Relaxed structures: In0.125Ga0.875Sb/Al0.3125Ga0.6875Sb on In0.3125Ga0.6875Sb(001)

Each layer is strained to the substrate's lattice, and an alloy is one quasirandom cell.

Bulk Al0.3125Ga0.6875Sb, strained in its (001) plane (5 Al, 11 Ga and 16 Sb atoms), relaxed in r2SCAN+rVV10:
32
Lattice="8.8247 0 0 0 8.8247 0 0 0 12.0441" pbc="T T T"
Ga 4.413 4.417 0.752
Al 8.823 4.417 0.751
Al 4.414 8.821 0.755
Al 8.824 8.821 0.753
Sb 2.207 -0.001 2.272
Sb 2.215 4.413 2.266
Sb 6.61 4.423 2.262
Sb 6.619 8.814 2.269
Ga 2.209 2.208 3.776
Al 6.616 2.207 3.774
Ga 2.209 6.617 3.776
Ga 6.616 6.616 3.776
Sb 0.008 2.208 5.28
Sb 4.404 2.206 5.283
Sb 4.414 6.618 5.274
Sb 8.824 6.617 5.271
Ga 0.001 4.417 6.774
Ga 4.411 4.417 6.774
Ga 0.002 8.82 6.774
Ga 4.411 8.82 6.774
Sb 2.206 4.423 8.269
Sb 6.618 4.413 8.272
Sb 2.208 8.814 8.273
Sb 6.617 8.823 8.275
Al 2.207 2.209 9.775
Ga 6.616 2.209 9.774
Ga 2.208 6.616 9.774
Ga 6.617 6.616 9.775
Sb 4.42 2.214 11.29
Sb 8.816 2.206 11.284
Sb 0.002 6.619 11.275
Sb 4.411 6.61 11.281

A superlattice of the two layers (9 Al, 35 Ga, 4 In and 48 Sb atoms), relaxed in r2SCAN:
96
Lattice="8.8247 0 0 0 8.8247 0 0 0 36.3424" pbc="T T T"
Ga 0.029 4.441 0.762
Ga 4.387 4.434 0.773
In 0.027 8.81 0.762
Ga 4.38 8.801 0.772
Sb 6.623 4.504 2.222
Sb 2.207 4.419 2.32
Sb 6.529 8.727 2.297
Sb 2.29 -0.001 2.398
In 6.611 2.222 3.835
Ga 6.602 6.596 3.849
Ga 2.228 2.226 3.861
Ga 2.223 6.602 3.862
Sb 8.823 6.618 5.348
Sb 0.086 2.205 5.419
Sb 4.337 2.216 5.444
Sb 4.415 6.604 5.374
Ga 0.016 4.428 6.882
Ga 4.4 4.426 6.888
Ga 0.016 8.808 6.886
Ga 4.399 8.807 6.894
Sb 6.621 0.001 8.383
Sb 2.219 4.425 8.382
Sb 6.608 4.412 8.359
Sb 2.206 8.812 8.405
Ga 2.222 2.221 9.881
Ga 6.602 2.222 9.876
Ga 2.221 6.604 9.877
Ga 6.601 6.603 9.872
Sb 8.823 2.293 11.345
Sb 0.01 6.542 11.323
Sb 4.412 2.204 11.417
Sb 4.398 6.619 11.393
Ga 0.02 4.432 12.907
Ga 4.398 4.427 12.907
In 0.015 8.817 12.931
Ga 4.391 8.808 12.917
Sb 2.211 4.412 14.445
Sb 6.62 4.494 14.371
Sb 2.3 0.004 14.54
Sb 6.519 8.737 14.469
Ga 2.236 2.234 16
In 6.601 2.232 16.01
Ga 2.23 6.594 15.987
Ga 6.594 6.587 15.991
Sb 0.004 6.615 17.471
Sb 4.407 6.584 17.525
Sb 0.099 2.208 17.568
Sb 4.323 2.239 17.621
Al 0.019 4.436 19.033
Al 0.022 8.799 19.029
Al 4.391 8.8 19.044
Ga 4.387 4.438 19.092
Sb 6.621 4.421 20.539
Sb 6.622 8.814 20.525
Sb 2.198 4.437 20.59
Sb 2.203 8.798 20.577
Al 6.619 2.203 22.042
Ga 6.62 6.619 22.045
Ga 2.204 2.203 22.055
Ga 2.204 6.62 22.101
Sb 0.004 2.205 23.556
Sb 4.406 2.205 23.553
Sb 4.426 6.619 23.561
Sb 8.811 6.619 23.565
Ga 8.822 -0.001 25.055
Ga 4.414 4.413 25.053
Ga 8.822 4.413 25.054
Ga 4.414 8.824 25.054
Sb 2.205 4.421 26.547
Sb 2.206 8.816 26.545
Sb 6.618 0.002 26.551
Sb 6.619 4.41 26.553
Ga 6.618 2.205 28.045
Ga 2.205 6.619 28.045
Ga 6.619 6.62 28.046
Al 2.203 2.205 28.052
Sb 4.423 2.202 29.547
Sb 4.411 6.622 29.543
Sb 8.811 2.202 29.559
Sb 0.001 6.621 29.554
Ga 4.418 4.414 31.022
Al 4.419 0 31.074
Al 8.816 4.413 31.064
Al 8.818 8.823 31.077
Sb 2.237 4.4 32.532
Sb 2.208 0.013 32.583
Sb 6.585 4.419 32.553
Sb 6.616 8.813 32.603
Ga 2.229 6.596 34.027
Ga 2.232 2.23 34.084
Al 6.596 2.225 34.088
Ga 6.593 6.593 34.087
Sb 0.012 2.304 35.544
Sb 0.026 6.533 35.497
Sb 4.402 2.207 35.636
Sb 4.381 6.615 35.587
